Relaxed structures: Fm-3m Al(100) on Pm-3m TbZn(100)

8 cells of Al(100) on 5 of TbZn(100), with [010] along [012]; the film is strained by −0.3% and −0.3% in the plane and +0.5% along its normal. The learned potential PET-MAD placed the film on the substrate, for up to three pairs of terminations. DFT then relaxed up to 6 Å on each side of the interface, with the rest of the substrate held and the rest of the film rigid, and the same atoms of each slab alone.

The interface (Al48Tb20Zn20), relaxed in r2SCAN+rVV10:
88
Lattice="3.5462 7.0925 0 -7.0925 3.5462 0 0 0 38.4" pbc="T T F"
Zn -1.772 1.769 6.75
Zn -5.318 5.316 6.75
Zn -1.772 5.316 6.75
Zn 1.774 5.316 6.75
Zn -1.772 8.862 6.75
Tb -3.548 3.541 8.36
Tb -0.002 3.541 8.36
Tb -3.548 7.088 8.36
Tb -0.002 7.088 8.36
Tb 3.544 7.088 8.36
Zn -1.771 1.774 10.152
Zn -5.317 5.321 10.152
Zn -1.771 5.321 10.152
Zn 1.776 5.321 10.152
Zn -1.771 8.867 10.152
Tb 0 0 11.919
Tb -3.546 3.546 11.919
Tb 0 3.546 11.919
Tb -3.546 7.093 11.919
Tb 0 7.093 11.919
Zn -1.773 1.773 13.692
Zn -5.319 5.319 13.692
Zn -1.773 5.319 13.692
Zn 1.773 5.319 13.692
Zn -1.773 8.866 13.692
Tb -3.547 7.092 15.29
Tb -3.554 3.562 15.455
Tb 0.016 3.556 15.455
Tb -0.017 7.083 15.453
Tb -3.536 10.623 15.453
Zn -1.774 1.769 17.112
Zn 1.901 5.208 17.176
Zn -5.204 5.445 17.177
Zn -1.902 5.439 17.181
Zn -1.89 8.735 17.179
Tb 0.171 0.389 18.992
Tb -3.717 3.155 18.992
Tb -0.392 3.715 18.991
Tb 0.389 6.92 18.993
Tb -3.553 7.095 19.018
Al -1.772 1.771 21.256
Al 0.991 2.601 21.455
Al -2.601 4.533 21.456
Al 2.605 6.102 21.456
Al -0.987 8.033 21.458
Al -5.318 3.544 21.609
Al 0.002 5.316 21.609
Al -3.544 7.09 21.888
Al -0.038 0.878 23.477
Al -3.506 2.663 23.477
Al -0.879 3.504 23.477
Al 0.882 7.129 23.477
Al 1.729 4.45 23.595
Al -4.451 5.271 23.595
Al -1.726 6.183 23.596
Al -2.639 8.909 23.596
Al -1.772 1.77 25.519
Al 0.876 2.64 25.536
Al -2.641 4.418 25.536
Al 2.644 6.215 25.536
Al -0.873 7.993 25.536
Al -5.318 3.544 25.554
Al 0.002 5.317 25.554
Al -3.545 7.09 25.562
Al 0.001 0.884 27.615
Al -3.545 2.657 27.615
Al -0.885 3.544 27.615
Al 1.775 4.43 27.615
Al -4.431 5.317 27.615
Al -1.772 6.203 27.615
Al 0.888 7.09 27.615
Al -2.658 8.863 27.615
Al -1.775 1.77 29.634
Al 0.885 2.656 29.634
Al -5.321 3.543 29.634
Al -2.661 4.429 29.634
Al -0.002 5.316 29.634
Al 2.658 6.202 29.634
Al -3.548 7.089 29.634
Al -0.888 7.975 29.634
Al -0.001 0.882 31.668
Al -3.547 2.655 31.668
Al -0.888 3.542 31.668
Al 1.772 4.428 31.668
Al -4.434 5.315 31.668
Al -1.774 6.202 31.668
Al 0.885 7.088 31.668
Al -2.661 8.861 31.668

The strained slab of Fm-3m Al(100) alone (Al48), relaxed in r2SCAN+rVV10:
48
Lattice="3.5462 7.0925 0 -7.0925 3.5462 0 0 0 24" pbc="T T F"
Al -1.769 1.771 6.907
Al 0.891 2.658 6.907
Al -5.315 3.544 6.907
Al -2.655 4.431 6.907
Al 0.004 5.317 6.907
Al 2.664 6.204 6.907
Al -3.542 7.09 6.907
Al -0.882 7.977 6.907
Al 0.004 0.884 8.919
Al -3.542 2.658 8.919
Al -0.882 3.544 8.919
Al 1.777 4.431 8.919
Al -4.429 5.317 8.919
Al -1.769 6.204 8.919
Al 0.891 7.09 8.919
Al -2.655 8.863 8.919
Al -1.769 1.771 10.937
Al 0.891 2.657 10.937
Al -5.315 3.544 10.937
Al -2.655 4.431 10.937
Al 0.004 5.317 10.937
Al 2.664 6.204 10.937
Al -3.542 7.09 10.937
Al -0.882 7.977 10.937
Al 0.004 0.884 13.012
Al -3.542 2.658 13.012
Al -0.882 3.544 13.012
Al 1.777 4.431 13.012
Al -4.429 5.317 13.012
Al -1.769 6.204 13.012
Al 0.891 7.09 13.012
Al -2.655 8.863 13.012
Al -1.772 1.77 15.031
Al 0.888 2.656 15.031
Al -5.318 3.543 15.031
Al -2.659 4.429 15.031
Al 0.001 5.316 15.031
Al 2.661 6.203 15.031
Al -3.545 7.089 15.031
Al -0.885 7.976 15.031
Al 0.002 0.883 17.066
Al -3.545 2.656 17.066
Al -0.885 3.542 17.066
Al 1.775 4.429 17.066
Al -4.431 5.315 17.066
Al -1.772 6.202 17.066
Al 0.888 7.088 17.066
Al -2.658 8.862 17.066

The interface (Al48Tb20Zn20), relaxed in r2SCAN+rVV10:
88
Lattice="3.5462 7.0925 0 -7.0925 3.5462 0 0 0 38.4" pbc="T T F"
Tb -3.549 3.541 7.182
Tb -0.003 3.541 7.182
Tb -3.549 7.087 7.182
Tb -0.003 7.087 7.182
Tb 3.543 7.087 7.182
Zn -1.775 1.773 8.818
Zn -5.321 5.319 8.818
Zn -1.774 5.319 8.818
Zn 1.772 5.319 8.818
Zn -1.775 8.865 8.818
Tb 0 0 10.663
Tb -3.547 3.546 10.663
Tb 0 3.546 10.663
Tb -3.547 7.092 10.663
Tb 0 7.092 10.663
Zn -1.773 1.773 12.427
Zn -5.319 5.319 12.427
Zn -1.773 5.319 12.427
Zn 1.773 5.319 12.427
Zn -1.773 8.866 12.427
Tb 0 0 14.2
Tb -3.546 3.546 14.2
Tb 0 3.546 14.2
Tb -3.546 7.093 14.2
Tb 0 7.093 14.2
Zn -1.866 5.358 15.833
Zn -1.767 1.666 15.904
Zn -5.302 5.124 16.029
Zn 1.918 5.48 16.035
Zn -1.812 8.975 16.038
Tb -0.078 3.62 17.218
Tb -3.524 6.929 17.606
Tb 0.093 7.215 17.743
Tb -3.514 10.601 18.111
Tb -3.625 3.53 18.233
Zn 1.496 5.112 19.088
Zn -5.591 5.942 19.215
Zn -1.466 5.154 19.288
Zn -1.929 8.442 19.283
Zn -1.184 2.218 19.405
Al -3.569 5.707 20.881
Al 1.756 7.321 20.877
Al -4.005 8.432 21.001
Al 0.208 4.1 21.076
Al -0.874 6.869 21.098
Al -5.055 2.576 21.275
Al -2.465 3.248 21.259
Al -6.359 4.909 21.276
Al -1.624 5.049 23.091
Al 1.002 5.855 23.097
Al -5.167 6.782 23.07
Al -2.511 7.667 23.133
Al -3.494 10.282 23.131
Al -0.78 2.361 23.206
Al -4.288 4.202 23.204
Al 0.163 8.551 23.153
Al 0.116 4.11 25.114
Al -6.08 5.01 25.144
Al -3.39 5.933 25.132
Al -0.727 6.791 25.119
Al 1.901 7.66 25.146
Al -4.326 8.542 25.125
Al -1.654 9.448 25.116
Al -2.55 3.261 25.154
Al -0.762 2.357 27.194
Al -4.308 4.13 27.194
Al -1.649 5.016 27.194
Al 1.011 5.903 27.194
Al -5.195 6.789 27.194
Al -2.535 7.676 27.194
Al 0.125 8.562 27.194
Al -3.422 10.335 27.194
Al -2.538 3.242 29.213
Al 0.121 4.128 29.213
Al -6.085 5.015 29.213
Al -3.425 5.902 29.213
Al -0.765 6.788 29.213
Al 1.895 7.675 29.213
Al -4.311 8.561 29.213
Al -1.652 9.448 29.213
Al -0.765 2.355 31.247
Al -4.311 4.128 31.247
Al -1.651 5.014 31.247
Al 1.008 5.901 31.247
Al -5.197 6.787 31.247
Al -2.538 7.674 31.247
Al 0.122 8.561 31.247
Al -3.424 10.334 31.247
